Relaxed point defects in RbThZrP3 (P21/m)

Each is one defect in a periodic cell, named by the atoms that it adds and removes. Nearby atoms may have rearranged, and its site needn't be the most stable one. Unless it was free, the lattice is the bulk crystal's, which may come from another functional.

One P vacancy (P23Rb8Th8Zr8, charge +3), loosely relaxed in r2SCAN:
47
Lattice="7.0214 -8.1233 0.0223 7.0214 8.1233 0.0223 -0.0227 0 11.1522" pbc="T T T"
Rb 5.214 0.965 0.019
Rb 5.218 5.131 0.02
Rb 5.24 -3.044 0.066
Rb 12.261 1.019 0.089
P 7.873 -3.013 2.536
P 0.857 0.985 2.515
P 7.724 1.058 2.489
P 7.724 5.038 2.489
P 3.917 -1.019 2.573
P 10.939 -1.013 2.592
P 11.018 3.046 2.58
Zr 2.939 -3.094 3.825
Zr 9.96 1.063 3.849
Th 6.496 -5.074 3.88
Th 6.384 -0.992 3.864
Th 6.384 7.093 3.864
Th 6.585 3.05 3.982
Zr 9.834 -2.738 4.122
Zr 2.815 0.709 4.099
P 8.995 -5.073 5.483
P 5.133 -3.057 5.581
P 1.846 -1.085 5.572
P 8.869 -0.94 5.593
P 5.118 1.044 5.552
P 12.155 1.028 5.603
P 8.878 3.047 5.554
P 5.118 5.054 5.553
Th 7.574 -7.102 7.319
Th 7.574 -3.048 7.317
Zr 4.071 -1.039 7.312
Zr 11.095 -0.987 7.335
Zr 11.119 3.049 7.29
Zr 4.052 3.05 7.289
Th 7.566 1.031 7.359
Th 7.565 5.063 7.358
P 3.055 -3.054 8.554
P 10.069 -3.035 8.588
P 3.048 1.01 8.566
P 10.078 1.027 8.575
P 6.257 -5.074 8.688
P 6.251 -1.02 8.685
P 6.228 3.047 8.734
P 6.253 7.118 8.685
Rb 8.78 -5.073 11.067
Rb 1.763 -1.041 11.09
Rb 8.781 -0.987 11.112
Rb 8.813 3.046 11.115

One Th vacancy (P24Rb8Th7Zr8, charge -4), loosely relaxed in r2SCAN:
47
Lattice="7.0214 -8.1233 0.0223 7.0214 8.1233 0.0223 -0.0227 0 11.1522" pbc="T T T"
Rb 5.212 -3.006 0.084
Rb 12.232 0.974 0.107
Rb 5.291 1.099 0.145
Rb 5.29 4.993 0.146
P 7.852 0.938 2.412
P 7.851 5.151 2.419
P 7.69 -7.116 2.522
P 7.688 -3.041 2.523
P 10.981 -1.089 2.578
P 3.961 -0.946 2.556
P 3.914 3.046 2.592
P 10.962 3.044 2.556
Zr 2.859 -3.031 3.802
Zr 9.879 0.996 3.822
Zr 2.957 1.096 3.843
Th 6.376 -5.077 3.909
Zr 9.976 -3.131 3.866
Th 6.421 -0.888 3.876
Th 6.418 6.984 3.874
P 8.87 -5.078 5.596
P 5.182 -3.006 5.613
P 1.867 -1.028 5.558
P 8.889 -1.005 5.579
P 12.2 0.975 5.633
P 9.028 3.043 5.608
P 5.061 0.975 5.668
P 5.06 5.12 5.668
Th 7.601 1.064 7.167
Th 7.599 5.021 7.165
Th 7.589 -7.131 7.301
Th 7.591 -3.027 7.303
Zr 11.109 -1.059 7.344
Zr 4.088 -0.97 7.32
Zr 4.102 3.047 7.252
Zr 11.08 3.048 7.35
P 3.024 -3.041 8.596
P 3.036 1.039 8.631
P 10.045 1.013 8.62
P 6.295 -5.077 8.738
P 10.058 -3.066 8.655
P 6.296 -0.961 8.71
P 6.269 3.045 8.661
P 6.297 7.054 8.709
Rb 8.804 -1.071 11.125
Rb 1.782 -0.962 11.103
Rb 8.77 -5.077 11.175
Rb 8.737 3.048 11.161

One Th vacancy (P24Rb8Th7Zr8, charge -3, atomic moments summing to 0.5 μB), loosely relaxed in r2SCAN:
47
Lattice="7.0214 -8.1233 0.0223 7.0214 8.1233 0.0223 -0.0227 0 11.1522" pbc="T T T"
Rb 5.213 -3.007 0.076
Rb 12.228 0.975 0.1
Rb 5.28 1.089 0.139
Rb 5.287 4.996 0.138
P 7.842 0.947 2.414
P 7.869 5.155 2.419
P 7.73 -7.134 2.517
P 7.72 -3.049 2.519
P 10.979 -1.078 2.583
P 3.94 -0.98 2.579
P 3.88 3.048 2.606
P 10.981 3.043 2.563
Zr 2.895 -3.062 3.847
Zr 9.877 1.009 3.825
Th 6.391 -5.086 3.919
Zr 9.957 -3.08 3.9
Th 6.437 -0.893 3.871
Zr 2.944 1.053 3.894
Th 6.401 6.996 3.901
P 8.868 -5.078 5.607
P 5.187 -3.011 5.606
P 1.86 -1.04 5.573
P 8.883 -0.989 5.586
P 5.06 0.978 5.64
P 12.191 0.981 5.627
P 9.012 3.05 5.602
P 5.065 5.114 5.655
Th 7.594 1.064 7.176
Th 7.591 5.027 7.185
Th 7.581 -7.134 7.307
Th 7.584 -3.022 7.306
Zr 11.114 -1.052 7.34
Zr 4.09 -0.974 7.31
Zr 4.096 3.051 7.251
Zr 11.09 3.057 7.34
P 10.061 -3.063 8.639
P 3.026 -3.039 8.583
P 3.04 1.037 8.614
P 10.05 1.02 8.596
P 6.293 -5.073 8.734
P 6.288 -0.96 8.703
P 6.262 3.043 8.659
P 6.287 7.061 8.714
Rb 8.764 -5.079 11.143
Rb 8.808 -1.056 11.113
Rb 1.789 -0.97 11.077
Rb 8.75 3.045 11.148

One Zr vacancy (P24Rb8Th8Zr7, charge -4), loosely relaxed in r2SCAN:
47
Lattice="7.0214 -8.1233 0.0223 7.0214 8.1233 0.0223 -0.0227 0 11.1522" pbc="T T T"
Rb 12.128 1.015 0.045
Rb 5.303 -3.214 0.075
Rb 5.308 5.238 0.071
Rb 5.13 1.012 0.178
P 7.434 -7.113 2.227
P 4.061 -1.32 2.436
P 4.066 3.347 2.427
P 7.755 -3.019 2.489
P 7.715 1.011 2.499
P 7.755 5.042 2.491
P 10.955 -0.955 2.632
P 10.95 2.977 2.627
Th 6.485 -5.129 3.806
Zr 2.952 -3.041 3.845
Th 6.487 7.152 3.81
Zr 9.977 -3.061 3.863
Th 6.332 -1.015 3.902
Zr 9.911 1.015 3.921
Th 6.328 3.04 3.896
P 8.86 -4.962 5.636
P 5.148 -3.072 5.63
P 1.844 -1.139 5.615
P 8.884 -0.998 5.623
P 12.162 1.012 5.625
P 8.881 3.015 5.624
P 5.147 5.09 5.632
P 5.218 1.013 5.69
Th 7.66 -7.114 7.169
Th 7.608 -3.03 7.32
Zr 4.078 -1.026 7.295
Zr 11.113 -1.014 7.328
Th 7.575 1.005 7.348
Zr 11.113 3.037 7.329
Zr 4.071 3.052 7.295
Th 7.609 5.056 7.318
P 3.074 -3.079 8.627
P 3.058 1.012 8.566
P 10.083 1.01 8.623
P 6.305 -5.127 8.672
P 10.094 -3.018 8.651
P 6.305 7.152 8.672
P 6.236 -1.025 8.782
P 6.237 3.047 8.774
Rb 1.808 -1.01 11.131
Rb 8.829 -5.094 11.154
Rb 8.783 -1.022 11.176
Rb 8.778 3.047 11.174

One Zr vacancy (P24Rb8Th8Zr7, charge -3, atomic moments summing to 0.5 μB), loosely relaxed in r2SCAN:
47
Lattice="7.0214 -8.1233 0.0223 7.0214 8.1233 0.0223 -0.0227 0 11.1522" pbc="T T T"
Rb 12.143 1.011 0.041
Rb 5.303 5.221 0.05
Rb 5.3 -3.196 0.054
Rb 5.14 1.013 0.174
P 7.457 -7.109 2.236
P 7.74 -2.99 2.491
P 4.026 -1.345 2.454
P 7.715 1.01 2.52
P 4.033 3.38 2.451
P 7.739 5.011 2.495
P 10.956 -0.966 2.61
P 10.955 2.982 2.612
Th 6.49 -5.12 3.797
Th 6.491 7.147 3.794
Zr 2.916 -3.096 3.892
Zr 9.932 -3 3.917
Th 6.339 -1.01 3.927
Zr 9.915 1.011 3.932
Th 6.341 3.032 3.932
P 8.887 -4.96 5.606
P 5.142 -3.074 5.636
P 1.864 -1.147 5.585
P 8.88 -0.981 5.634
P 12.172 1.011 5.615
P 8.884 3.002 5.628
P 5.142 5.099 5.635
P 5.223 1.009 5.696
Th 7.672 -7.112 7.164
Th 7.604 -3.048 7.316
Zr 4.08 -1.036 7.298
Zr 11.119 -1.005 7.323
Zr 11.118 3.029 7.323
Zr 4.08 3.061 7.294
Th 7.605 5.061 7.316
Th 7.574 1.014 7.373
P 3.073 -3.084 8.62
P 10.096 -3.016 8.641
P 3.068 1.013 8.556
P 10.089 1.012 8.62
P 6.313 -5.14 8.663
P 6.316 7.16 8.661
P 6.246 -1.036 8.772
P 6.245 3.059 8.773
Rb 8.814 -5.085 11.138
Rb 1.792 -1.016 11.117
Rb 8.782 -1.012 11.169
Rb 8.781 3.034 11.17

One interstitial P atom (P25Rb8Th8Zr8, charge +1), loosely relaxed in r2SCAN:
49
Lattice="7.0214 -8.1233 0.0223 7.0214 8.1233 0.0223 -0.0227 0 11.1522" pbc="T T T"
Rb 5.195 1.061 0.046
Rb 5.245 -3.044 0.062
Rb 12.214 0.963 0.07
P 9.942 -3.042 1.839
P 7.75 -7.129 2.471
P 7.829 -3.048 2.516
P 10.931 -1.108 2.542
P 3.969 -0.993 2.55
P 7.755 1.034 2.471
P 3.909 3.13 2.526
P 7.787 5.076 2.468
P 10.99 3.021 2.573
Zr 2.936 -3.044 3.835
Th 6.394 -5.113 3.896
Th 6.393 -0.975 3.894
Zr 2.871 1.01 3.889
Zr 9.896 1.023 3.91
Th 6.425 3.07 3.859
Th 6.429 7.083 3.862
Zr 9.924 -3.051 4.34
P 1.864 -1.023 5.501
P 8.887 3.046 5.52
P 8.867 -5.098 5.639
P 5.156 -3.047 5.587
P 8.863 -1 5.64
P 5.111 1.038 5.569
P 12.131 0.994 5.585
P 5.163 5.077 5.648
Th 7.585 -7.119 7.28
Zr 4.089 -1.019 7.261
Zr 11.102 -1.032 7.342
Th 7.587 1.032 7.28
Zr 4.082 3.06 7.318
Zr 11.112 3.055 7.284
Th 7.64 5.069 7.278
Th 7.584 -3.054 7.352
P 3.052 1.005 8.537
P 3.073 -3.047 8.565
P 10.076 1.026 8.556
P 6.226 -5.106 8.687
P 10.077 -3.046 8.65
P 6.23 -0.99 8.678
P 6.279 3.051 8.669
P 6.282 7.101 8.661
Rb 8.705 -5.224 10.981
Rb 8.704 -0.87 10.974
Rb 1.809 -1.022 11.071
Rb 8.833 3.046 11.093
Rb 5.424 5.075 11.083

One interstitial P atom (P25Rb8Th8Zr8, charge +3), relaxed in r2SCAN:
49
Lattice="7.0214 -8.1233 0.0223 7.0214 8.1233 0.0223 -0.0227 0 11.1522" pbc="T T T"
Rb 5.195 -3.047 0.03
Rb 12.158 0.946 0.046
Rb 5.134 1.085 0.022
P 9.863 -3.048 1.783
P 7.738 5.075 2.432
P 7.704 -7.116 2.464
P 7.819 -3.05 2.48
P 3.902 -0.976 2.547
P 7.702 1.018 2.464
P 10.858 -1.215 2.586
P 10.926 2.999 2.568
P 3.829 3.242 2.563
Zr 2.898 -3.052 3.791
Th 6.424 3.08 3.848
Th 6.346 -5.128 3.902
Th 6.345 -0.966 3.898
Zr 2.823 0.968 3.851
Zr 9.844 1.052 3.871
Th 6.428 7.075 3.852
Zr 9.914 -3.048 4.4
P 5.104 -3.045 5.529
P 1.823 -1.023 5.484
P 5.067 1.049 5.514
P 12.087 0.979 5.536
P 8.842 3.047 5.51
P 8.816 -5.092 5.624
P 8.815 -1.002 5.617
P 5.136 5.075 5.644
Zr 4.031 -1.006 7.235
Th 7.532 -7.141 7.271
Zr 11.055 -1.031 7.327
Th 7.531 1.038 7.278
Zr 11.058 3.036 7.255
Zr 4.033 3.063 7.304
Th 7.602 5.077 7.284
Th 7.497 -3.049 7.368
P 3.068 -3.048 8.508
P 3.012 1.01 8.496
P 10.035 1.023 8.52
P 10.017 -3.045 8.615
P 6.229 3.059 8.644
P 6.227 7.096 8.645
P 6.174 -5.127 8.66
P 6.169 -0.97 8.659
Rb 8.653 -5.253 10.939
Rb 8.649 -0.841 10.937
Rb 1.766 -1.025 11.036
Rb 5.38 5.076 11.044
Rb 8.783 3.05 11.06

One interstitial P atom (P25Rb8Th8Zr8, charge -1), loosely relaxed in r2SCAN:
49
Lattice="7.0214 -8.1233 0.0223 7.0214 8.1233 0.0223 -0.0227 0 11.1522" pbc="T T T"
Rb 5.236 -3.049 0.048
Rb 12.248 0.983 0.081
Rb 5.212 1.053 0.063
P 9.917 -3.008 1.815
P 7.811 -3.039 2.45
P 7.785 5.072 2.448
P 7.731 -7.124 2.489
P 10.948 -1.075 2.52
P 3.987 -1.006 2.543
P 7.741 1.033 2.505
P 3.914 3.11 2.544
P 11.006 3.024 2.565
Th 6.42 -5.099 3.909
Zr 2.921 -3.049 3.851
Th 6.405 -0.99 3.913
Zr 2.878 0.993 3.914
Zr 9.901 1.046 3.93
Th 6.395 3.082 3.869
Th 6.409 7.058 3.873
Zr 9.929 -3.086 4.316
P 1.874 -1.02 5.504
P 8.887 3.048 5.525
P 8.877 -5.124 5.63
P 5.131 -3.045 5.597
P 8.881 -1.004 5.604
P 5.122 1.035 5.581
P 12.139 0.988 5.597
P 5.151 5.074 5.701
Th 7.621 -7.111 7.265
Th 7.585 -3.05 7.312
Zr 4.09 -1.011 7.258
Zr 11.109 -1.012 7.312
Th 7.608 1.02 7.266
Zr 4.07 3.06 7.283
Zr 11.12 3.054 7.276
Th 7.615 5.074 7.266
P 3.048 -3.051 8.57
P 10.047 -3.044 8.639
P 3.055 0.989 8.598
P 10.072 1.031 8.597
P 6.233 -5.098 8.681
P 6.238 -1 8.687
P 6.282 3.02 8.672
P 6.281 7.118 8.667
Rb 8.717 -5.214 10.978
Rb 8.697 -0.849 10.959
Rb 1.802 -1.019 11.077
Rb 8.826 3.042 11.094
Rb 5.406 5.07 11.07

One interstitial P atom (P25Rb8Th8Zr8, charge +2, atomic moments summing to 0.5 μB), loosely relaxed in r2SCAN:
49
Lattice="7.0214 -8.1233 0.0223 7.0214 8.1233 0.0223 -0.0227 0 11.1522" pbc="T T T"
Rb 5.204 -3.046 0.04
Rb 12.163 0.956 0.049
Rb 5.14 1.073 0.026
P 9.879 -3.049 1.803
P 7.738 5.074 2.442
P 7.703 -7.123 2.458
P 7.799 -3.048 2.479
P 3.911 -0.981 2.543
P 7.704 1.025 2.457
P 3.845 3.189 2.534
P 10.871 -1.163 2.554
P 10.932 3.006 2.567
Zr 2.893 -3.049 3.804
Th 6.396 3.073 3.842
Th 6.399 7.079 3.844
Th 6.352 -5.119 3.886
Th 6.351 -0.973 3.886
Zr 2.822 0.987 3.862
Zr 9.843 1.034 3.884
Zr 9.895 -3.047 4.352
P 5.108 -3.048 5.546
P 1.818 -1.023 5.483
P 5.066 1.041 5.528
P 8.84 3.046 5.502
P 8.819 -5.091 5.626
P 8.815 -1.004 5.626
P 12.085 0.991 5.55
P 5.123 5.075 5.637
Zr 4.039 -1.016 7.237
Th 7.536 -7.126 7.265
Zr 11.057 -1.031 7.324
Th 7.535 1.037 7.265
Zr 11.059 3.047 7.261
Zr 4.034 3.061 7.301
Th 7.593 5.068 7.269
Th 7.518 -3.053 7.353
P 3.044 -3.045 8.527
P 3.01 1.004 8.506
P 10.031 1.025 8.528
P 10.025 -3.046 8.623
P 6.229 3.053 8.649
P 6.234 7.099 8.643
P 6.175 -5.116 8.662
P 6.179 -0.979 8.657
Rb 8.652 -5.238 10.947
Rb 8.651 -0.859 10.947
Rb 1.764 -1.024 11.045
Rb 8.784 3.05 11.067
Rb 5.376 5.077 11.053

One interstitial Rb atom (P24Rb9Th8Zr8, charge +1), relaxed in r2SCAN:
49
Lattice="7.0214 -8.1233 0.0223 7.0214 8.1233 0.0223 -0.0227 0 11.1522" pbc="T T T"
Rb 5.348 -3.003 0.113
Rb 5.353 0.972 0.114
Rb 6.363 7.097 0.537
P 7.759 -7.124 2.541
P 7.781 -3.061 2.492
P 7.78 1.03 2.494
P 7.762 5.09 2.544
P 10.967 -1.017 2.649
P 3.919 2.988 2.644
P 3.993 -1.017 2.658
P 10.943 3.1 2.665
Th 6.426 -5.074 3.909
Zr 9.948 -3.067 3.904
Zr 2.924 -3.019 3.922
Th 6.472 -1.015 3.905
Zr 2.923 0.985 3.922
Zr 9.948 1.033 3.904
Th 6.424 3.049 3.908
Th 6.417 7.11 4.032
P 8.89 -5.077 5.605
P 5.139 -3.039 5.62
P 1.88 -1.015 5.62
P 8.901 -1.015 5.586
P 5.14 1.01 5.62
P 8.89 3.045 5.605
P 5.131 5.059 5.628
P 12.152 1.037 5.65
Th 7.623 -7.089 7.331
Th 7.595 -3.035 7.295
Zr 4.103 -1.012 7.315
Zr 11.083 -1.011 7.329
Th 7.597 1.002 7.297
Zr 4.083 3.04 7.287
Zr 11.105 3.057 7.309
Th 7.623 5.058 7.332
P 3.091 -3.061 8.602
P 10.062 -3.047 8.573
P 3.091 1.036 8.603
P 10.064 1.022 8.577
P 6.264 7.11 8.64
P 6.273 -5.055 8.69
P 6.266 -1.014 8.726
P 6.274 3.028 8.69
Rb 8.671 -5.165 11.142
Rb 2.369 -1.011 11.052
Rb 8.827 -1.015 11.123
Rb 8.679 3.133 11.142
Rb 4.787 4.496 11.125
Rb 11.823 1.585 11.151

One interstitial Th atom (P24Rb8Th9Zr8, charge +4), loosely relaxed in r2SCAN:
49
Lattice="7.0214 -8.1233 0.0223 7.0214 8.1233 0.0223 -0.0227 0 11.1522" pbc="T T T"
Rb 5.045 -2.988 0.088
Rb 5.047 0.96 0.086
Rb 7.966 -1.02 0.173
Rb 5.665 -6.42 0.288
Rb 5.659 4.396 0.283
P 10.993 -1.016 2.217
P 7.823 -7.068 2.566
P 7.739 -3.076 2.554
P 3.929 -1.015 2.642
P 7.739 1.041 2.552
P 7.824 5.035 2.564
P 3.947 3.023 2.679
P 10.968 3.066 2.703
Zr 9.945 -3.057 3.823
Zr 9.947 1.018 3.818
Th 6.44 7.107 3.756
Th 6.382 -1.016 3.933
Th 6.438 -5.065 3.966
Zr 2.937 -3.02 3.953
Zr 2.937 0.987 3.954
Th 6.441 3.034 3.963
P 8.922 -1.016 5.532
P 8.921 -5.042 5.635
P 1.815 -1.015 5.588
P 12.15 0.975 5.624
P 8.923 3.011 5.635
P 5.128 5.114 5.602
P 5.141 -3.032 5.672
P 5.142 1.004 5.673
Zr 11.103 -1.019 6.958
Th 7.609 -7.074 7.302
Th 7.62 -3.012 7.341
Zr 4.037 -1.012 7.307
Th 7.624 0.981 7.34
Zr 4.097 2.95 7.307
Zr 11.118 3.145 7.335
Th 7.612 5.04 7.299
P 3.028 -3.058 8.606
P 3.026 1.033 8.606
P 6.276 -5.008 8.659
P 10.151 -2.96 8.725
P 6.199 -1.013 8.664
P 10.154 0.937 8.722
P 6.273 2.98 8.655
P 6.235 7.106 8.795
Th 11.072 -1.011 10.359
Rb 1.733 -1.015 11.147
Rb 8.904 -5.013 11.159
Rb 8.899 2.982 11.16

One interstitial Zr atom (P24Rb8Th8Zr9, charge +4), loosely relaxed in r2SCAN:
49
Lattice="7.0214 -8.1233 0.0223 7.0214 8.1233 0.0223 -0.0227 0 11.1522" pbc="T T T"
Rb 5.227 -2.992 0.034
Rb 5.227 0.959 0.033
Rb 5.213 5.012 0.034
Rb 12.232 1.074 0.056
P 7.761 -3.149 2.393
P 7.752 1.111 2.384
P 7.737 -7.088 2.47
P 3.798 -1.018 2.539
P 11.154 -1.018 2.522
P 7.736 5.054 2.477
P 3.984 2.958 2.556
P 11.006 3.125 2.576
Zr 8.815 -1.015 2.783
Th 6.43 -5.098 3.905
Zr 2.843 -3.04 3.857
Zr 2.839 1.006 3.855
Th 6.43 3.059 3.908
Th 6.545 7.112 3.911
Th 6.022 -1.014 4.046
Zr 10.107 -3.417 4.08
Zr 10.106 1.389 4.085
P 8.91 -1.015 5.383
P 8.884 -5.133 5.594
P 5.075 -3.073 5.623
P 1.863 -1.02 5.589
P 5.073 1.04 5.623
P 12.182 1.019 5.629
P 8.883 3.103 5.595
P 5.163 5.069 5.602
Th 7.582 -3.036 7.282
Zr 4.051 -1.016 7.336
Zr 11.113 -1.015 7.285
Th 7.58 1.003 7.281
Zr 4.094 3.032 7.324
Zr 11.116 3.061 7.35
Th 7.597 -7.142 7.368
Th 7.596 5.107 7.373
P 10.075 -3.045 8.521
P 10.074 1.012 8.522
P 3.073 -3.051 8.58
P 6.267 -1.016 8.644
P 3.074 1.019 8.578
P 6.277 -5.054 8.67
P 6.276 3.021 8.671
P 6.201 7.109 8.701
Rb 8.819 -1.02 10.719
Rb 8.828 -5.103 11.066
Rb 1.688 -1.017 11.073
Rb 8.828 3.069 11.068

P in place of one Rb atom (P25Rb7Th8Zr8, charge +2), loosely relaxed in r2SCAN:
48
Lattice="7.0214 -8.1233 0.0223 7.0214 8.1233 0.0223 -0.0227 0 11.1522" pbc="T T T"
P 8.852 -5.09 1.678
P 7.858 -6.93 2.396
P 7.863 -3.233 2.394
P 7.72 0.974 2.427
P 7.715 5.112 2.427
P 3.946 -0.994 2.575
P 10.972 -1.04 2.596
P 3.842 3.042 2.555
P 10.967 3.044 2.595
Zr 2.887 -3.043 3.806
Zr 9.911 1.006 3.83
Th 6.46 3.041 3.826
Th 6.428 -1.041 3.855
Th 6.431 7.136 3.855
Th 6.329 -5.077 4.016
Zr 10.005 -2.957 4.008
Zr 2.982 0.929 3.989
P 1.857 -1.017 5.517
P 8.88 -1.021 5.538
P 5.17 0.981 5.53
P 8.841 3.043 5.513
P 5.175 5.108 5.521
P 8.893 -5.079 5.57
P 5.111 -3.022 5.564
P 12.135 0.993 5.585
Th 7.599 -7.109 7.331
Th 7.602 -3.052 7.335
Zr 4.088 -1.015 7.276
Zr 11.115 -1.018 7.292
Th 7.605 1.011 7.281
Zr 4.083 3.046 7.252
Zr 11.096 3.043 7.296
Th 7.605 5.074 7.283
P 10.108 -3.057 8.513
P 3.069 -3.041 8.537
P 3.082 1.031 8.49
P 6.231 -5.08 8.634
P 10.09 1.005 8.561
P 6.265 3.045 8.637
P 6.256 -1 8.674
P 6.255 7.089 8.675
Rb 8.818 -1.12 11.042
Rb 1.797 -0.917 11.016
Rb 5.072 1.079 11.14
Rb 8.783 3.044 11.07
Rb 5.075 5.005 11.144
Rb 5.271 -3.101 11.157
Rb 12.294 1.065 11.179

P in place of one Rb atom (P25Rb7Th8Zr8, charge +4), loosely relaxed in r2SCAN:
48
Lattice="7.0214 -8.1233 0.0223 7.0214 8.1233 0.0223 -0.0227 0 11.1522" pbc="T T T"
Rb 5.383 -3.104 0.071
Rb 12.45 1.078 0.1
Rb 5.071 4.967 0.135
Rb 5.058 1.075 0.178
P 1.267 1.352 2.433
P 7.822 -2.92 2.487
P 7.73 1.106 2.515
P 7.703 5.041 2.516
P 4.02 -1.185 2.587
P 11.067 -0.928 2.563
P 11.052 3.034 2.59
P 2.737 2.802 3.253
Th 6.496 -5.002 3.821
Zr 2.909 -3.145 3.888
Th 6.468 -0.983 3.876
Zr 9.945 1.078 3.88
Th 6.458 7.115 3.873
Zr 9.856 -2.696 3.978
Th 6.469 3.051 4
Zr 3.042 0.477 4.209
P 9.018 -5.106 5.491
P 5.144 -3.102 5.618
P 8.919 -0.906 5.61
P 12.196 1.059 5.607
P 8.878 3.022 5.579
P 5.127 5.133 5.568
P 1.854 -1.225 5.654
P 5.159 0.978 5.682
Th 7.647 -7.148 7.21
Th 7.657 -3.026 7.191
Zr 4.177 -1.284 7.245
Zr 11.203 -0.819 7.194
Zr 11.063 3.029 7.197
Zr 4.14 3.045 7.292
Th 7.618 1.024 7.398
Th 7.563 5.014 7.412
P 3.086 -3.153 8.609
P 10.155 1.08 8.602
P 6.239 -1.064 8.662
P 6.215 7.123 8.666
P 9.95 -3.281 8.774
P 2.921 1.266 8.776
P 6.221 3.002 8.759
P 6.674 -5.081 8.855
P 8.799 -5.073 9.514
Rb 1.792 -0.996 11.118
Rb 8.81 -1.011 11.119
Rb 8.843 3.036 11.155

P in place of one Rb atom (P25Rb7Th8Zr8, charge -2), loosely relaxed in r2SCAN:
48
Lattice="7.0214 -8.1233 0.0223 7.0214 8.1233 0.0223 -0.0227 0 11.1522" pbc="T T T"
Rb 8.794 -1.123 0.029
Rb 5.298 -3.084 0.113
Rb 12.322 1.038 0.137
Rb 5.088 1.113 0.087
Rb 5.09 4.972 0.086
P 7.742 1.004 2.513
P 7.74 5.073 2.505
P 7.752 -7.11 2.553
P 7.753 -3.06 2.556
P 3.961 -1.026 2.612
P 10.986 -1.019 2.636
P 3.934 3.035 2.635
P 10.954 3.041 2.639
Th 6.419 -5.085 3.92
Zr 9.929 -3.061 3.922
Zr 2.896 -3.036 3.889
Zr 2.902 1.015 3.903
Zr 9.924 0.994 3.915
Th 6.402 3.04 3.936
Th 6.429 -1.034 3.956
Th 6.435 7.11 3.957
P 8.91 -5.084 5.568
P 1.872 -1.007 5.604
P 8.893 -1.044 5.623
P 5.134 0.988 5.643
P 8.842 3.038 5.605
P 5.141 5.093 5.642
P 5.122 -3.083 5.658
P 12.147 1.036 5.686
Zr 4.15 3.042 7.238
Zr 4.115 -1.034 7.286
Zr 11.142 -1.017 7.307
Zr 11.055 3.037 7.315
Th 7.637 -7.015 7.429
Th 7.637 -3.163 7.439
Th 7.634 0.975 7.354
Th 7.635 5.104 7.355
P 6.073 -5.092 8.734
P 3.031 -3.033 8.664
P 10.109 -2.906 8.676
P 6.3 -1.062 8.742
P 3.083 0.861 8.659
P 10.054 0.985 8.684
P 6.291 3.04 8.7
P 6.304 7.138 8.748
P 9.495 -5.082 9.23
Rb 8.803 3.035 11.137
Rb 1.753 -0.922 11.156

P in place of one Th atom (P25Rb8Th7Zr8, charge +1), loosely relaxed in r2SCAN:
48
Lattice="7.0214 -8.1233 0.0223 7.0214 8.1233 0.0223 -0.0227 0 11.1522" pbc="T T T"
Rb 5.172 0.959 0.038
Rb 5.182 5.138 0.037
Rb 5.25 -3.054 0.055
Rb 12.27 1.02 0.078
P 7.826 -2.976 2.524
P 0.809 0.942 2.503
P 3.888 -1.147 2.6
P 10.911 -0.891 2.625
P 7.581 1.279 2.622
P 11.01 3.043 2.608
P 7.586 4.812 2.627
P 4.334 3.045 2.753
P 6.449 3.043 2.819
Th 6.548 -5.075 3.869
Th 6.343 7.089 3.948
Zr 2.992 -3.179 3.986
Zr 9.979 -2.874 4.004
Th 6.34 -0.998 3.951
Zr 2.961 0.841 3.981
Zr 10.018 1.146 4.014
P 8.939 -5.079 5.54
P 1.834 -1.059 5.542
P 5.156 -3.07 5.609
P 8.857 -0.971 5.56
P 5.055 0.938 5.642
P 12.18 1.035 5.633
P 8.993 3.044 5.625
P 5.053 5.156 5.647
Th 7.557 1.054 7.235
Th 7.556 5.033 7.231
Th 7.59 -7.11 7.334
Th 7.585 -3.046 7.331
Zr 4.068 -1.005 7.33
Zr 11.099 3.048 7.339
Zr 4.076 3.051 7.273
Zr 11.089 -1.021 7.358
P 3.012 -3.054 8.578
P 10.051 -3.041 8.628
P 3.033 1.012 8.605
P 10.033 1.026 8.603
P 6.291 -5.077 8.719
P 6.27 -0.997 8.688
P 6.224 3.046 8.695
P 6.271 7.092 8.685
Rb 1.717 -1.095 11.081
Rb 8.738 -0.933 11.108
Rb 8.805 3.05 11.056
Rb 8.881 -5.075 11.152

P in place of one Th atom (P25Rb8Th7Zr8, charge +3), loosely relaxed in r2SCAN:
48
Lattice="7.0214 -8.1233 0.0223 7.0214 8.1233 0.0223 -0.0227 0 11.1522" pbc="T T T"
Rb 5.229 -3.021 0.038
Rb 5.198 0.99 0.029
Rb 5.198 5.082 0.03
Rb 12.257 0.974 0.06
P 7.812 -7.179 2.506
P 7.81 -3.002 2.508
P 6.575 3.039 2.503
P 3.886 -1.028 2.585
P 10.905 -1.023 2.605
P 7.7 1.222 2.582
P 11.003 3.037 2.583
P 7.704 4.855 2.568
Th 6.363 -0.977 3.845
Th 6.359 7.053 3.839
Th 6.486 -5.092 3.873
Zr 2.999 -3.151 3.935
Zr 2.799 0.781 4.038
Zr 10.024 1.101 3.955
Zr 9.825 -2.837 4.06
P 4.953 3.039 4.131
P 1.834 -1.071 5.545
P 5.103 1.23 5.457
P 5.109 4.845 5.459
P 8.857 -5.084 5.569
P 5.158 -3.035 5.585
P 8.859 -0.979 5.564
P 12.175 0.98 5.615
P 9.012 3.035 5.567
Th 7.582 1.1 7.226
Th 7.583 4.97 7.226
Th 7.557 -7.131 7.338
Th 7.56 -3.04 7.339
Zr 4.016 -1.091 7.324
Zr 11.043 -0.953 7.35
Zr 11.114 3.038 7.29
Zr 3.99 3.039 7.367
P 3.026 -3.053 8.554
P 10.048 -3.021 8.608
P 6.231 -0.939 8.594
P 3.024 0.972 8.586
P 10.047 1.005 8.577
P 6.235 7.016 8.598
P 6.25 -5.083 8.703
P 6.217 3.036 8.677
Rb 8.841 3.034 11.034
Rb 8.81 -5.085 11.114
Rb 1.707 -1.12 11.082
Rb 8.726 -0.934 11.101
